Computed properties of Ba2LuWO6 (C2/m)

Ba2LuWO6 was modelled from Sr2LuWO6 (C2/m; itself a constructed crystal) by replacing Sr by Ba.

How was it computed?
Our DFT code relaxed the cell in r2SCAN, with our DFT code's soft PAW datasets, plane waves to 500 eV, Gaussian smearing of 0.1 eV. A copy was also relaxed with PBEsol (our DFT code) and the machine-learned potential PET-OMAD-S.

Computing times, on virtual CPUs of a shared AMD EPYC server
Method | k-points | One run
r2SCAN (our DFT code) | 7×7×7 | 1.7 min on 1 CPU
PBEsol (our DFT code) | 7×7×7 | 51 s on 1 CPU
MS-B86bl (VASP) | 7×7×7 | not given
r2SCAN+D3(BJ)-ATM (our DFT code) | 7×7×7 | 54 s on 1 CPU
HSE06 (our DFT code) | 7×7×7 | 54 s on 8 CPUs
HISS (our DFT code) | 7×7×7 | 46 s on 8 CPUs
PET-OMAD-S | n/a | under 1 s on 1 CPU
One run is the wall time to compute the 10-atom cell from scratch, at fixed geometry with those k-points, plus any analysis of its bands, orbitals and charges, which differs between methods.

To within 0.02 Å, the relaxed crystal has the higher symmetry Fm-3m. In a test of crystals so near a higher symmetry, about one in twenty had stopped over 1 meV per atom short of its minimum. The density of states is a broadened average over interpolated bands, and can be 20% or more from the value at the Fermi level itself.

Where are the atoms?
data_Ba2LuWO6
_symmetry_space_group_name_H-M 'C2/m'
_symmetry_Int_Tables_number 12
_cell_length_a 10.195
_cell_length_b 5.886
_cell_length_c 5.886
_cell_angle_alpha 90
_cell_angle_beta 125.27
_cell_angle_gamma 90
loop_
_atom_site_label
_atom_site_fract_x
_atom_site_fract_y
_atom_site_fract_z
O1 0.2637 0 0.2636
O2 0.0001 0.2637 0.2637
Ba1 0.25 0 0.75
Lu1 0 0 0
W1 0 0.5 0.5

What does the calculation predict?
Property | Method and value
Formation energy (eV/atom) | r2SCAN gives −3.137, PBEsol gives −2.966
Volume per atom (Å³) | r2SCAN gives 14.42, PBEsol gives 14.18, PET-OMAD-S gives 14.37
Bulk modulus (GPa) | PBEsol gives 160
Density of states at E_F (states/eV per atom) | r2SCAN gives 0.30, PBEsol gives 0.28
Shear modulus (GPa) | PBEsol gives 86
Debye temperature from elasticity (K) | PBEsol gives 435

It has no band gap in r2SCAN, and the states at the Fermi level are mainly W d. It has none in HSE06 or HISS either.

What is known of its stability?
At 0 K, r2SCAN finds no imaginary vibration at the zone centre, though PET-OMAD-S finds it unstable, with imaginary vibration at the zone centre (down to 48i cm⁻¹).